Relaxed structures: P63/mmc C(0001) on P4/nmm LaSF(001)

15 cells of C(0001) on 5 of LaSF(001), with [25-70] along [120]; the film is strained by +4.0% and +0.1% in the plane and +0.4% along its normal. The learned potential PET-MAD placed the film on the substrate, for up to three pairs of terminations. DFT then relaxed up to 6 Å on each side of the interface, with the rest of the substrate held and the rest of the film rigid, and the same atoms of each slab alone.

The strained slab of P63/mmc C(0001) alone (C120), relaxed in r2SCAN+rVV10:
120
Lattice="4.0386 8.0772 0 -8.0772 4.0386 0 0 0 24" pbc="T T F"
C -1.024 0.592 7.022
C 0.331 1.043 7.022
C -2.092 1.581 7.024
C 0.594 2.475 7.024
C -1.829 3.014 7.022
C -0.473 3.466 7.024
C -4.249 3.554 7.021
C -2.894 4.006 7.022
C -6.677 4.093 7.021
C -5.32 4.542 7.021
C -0.214 4.9 7.021
C -2.638 5.439 7.021
C 1.144 5.352 7.02
C -1.283 5.891 7.024
C -5.062 5.976 7.026
C -3.706 6.428 7.024
C 1.403 6.786 7.023
C -6.129 6.968 7.023
C 2.757 7.236 7.021
C -1.023 7.323 7.024
C 0.334 7.773 7.023
C -3.446 7.861 7.021
C -2.09 8.313 7.023
C -5.866 8.4 7.024
C -4.512 8.852 7.02
C 0.59 9.207 7.021
C -1.83 9.746 7.02
C -0.475 10.199 7.021
C -4.254 10.285 7.021
C -2.897 10.737 7.02
C -0.901 0.625 10.376
C -0.642 2.058 10.371
C 0.712 2.51 10.376
C -3.064 2.599 10.376
C -5.488 3.139 10.379
C -1.709 3.05 10.372
C -4.133 3.587 10.375
C 0.975 3.944 10.37
C -6.558 4.126 10.377
C -1.45 4.483 10.374
C -0.096 4.933 10.374
C -3.872 5.02 10.377
C -2.518 5.473 10.377
C -6.297 5.559 10.376
C 2.59 5.83 10.375
C -4.942 6.01 10.378
C 0.167 6.365 10.373
C 1.52 6.817 10.377
C -2.257 6.907 10.375
C -4.679 7.442 10.375
C -0.901 7.356 10.375
C -3.327 7.895 10.374
C 1.782 8.251 10.375
C -5.746 8.434 10.379
C -0.642 8.789 10.379
C 0.712 9.243 10.373
C -3.066 9.328 10.375
C -1.71 9.782 10.375
C -4.135 10.319 10.377
C -3.871 11.751 10.377
C -0.959 0.612 13.73
C 0.392 1.062 13.73
C -2.031 1.6 13.73
C 0.657 2.496 13.73
C -1.766 3.035 13.73
C -0.416 3.485 13.73
C -4.189 3.574 13.73
C -2.839 4.024 13.73
C -6.613 4.112 13.73
C -5.262 4.562 13.73
C -0.151 4.92 13.73
C 1.199 5.37 13.73
C -2.574 5.458 13.73
C -1.224 5.908 13.73
C -4.997 5.997 13.73
C -3.647 6.447 13.73
C 1.464 6.804 13.73
C -6.07 6.985 13.73
C -0.959 7.343 13.73
C 2.815 7.254 13.73
C 0.392 7.793 13.73
C -3.382 7.881 13.73
C -2.031 8.331 13.73
C -5.805 8.42 13.73
C -4.455 8.87 13.73
C 0.657 9.227 13.73
C -1.766 9.766 13.73
C -0.416 10.216 13.73
C -4.189 10.304 13.73
C -2.839 10.755 13.73
C -1.039 0.581 17.283
C -0.774 2.016 17.283
C 0.576 2.466 17.283
C -3.197 2.554 17.283
C -1.847 3.005 17.283
C -5.621 3.093 17.283
C -4.27 3.543 17.283
C 0.841 3.901 17.283
C -6.693 4.082 17.283
C -1.582 4.439 17.283
C -0.232 4.889 17.283
C -4.005 4.978 17.283
C -2.655 5.428 17.283
C -6.428 5.516 17.283
C 2.457 5.785 17.283
C -5.078 5.966 17.283
C 0.033 6.324 17.283
C 1.384 6.774 17.283
C -2.39 6.862 17.283
C -1.039 7.312 17.283
C -4.813 7.401 17.283
C -3.462 7.851 17.283
C 1.649 8.208 17.283
C -5.886 8.389 17.283
C -0.774 8.747 17.283
C 0.576 9.197 17.283
C -3.198 9.285 17.283
C -1.847 9.735 17.283
C -4.27 10.274 17.283
C -4.005 11.709 17.283
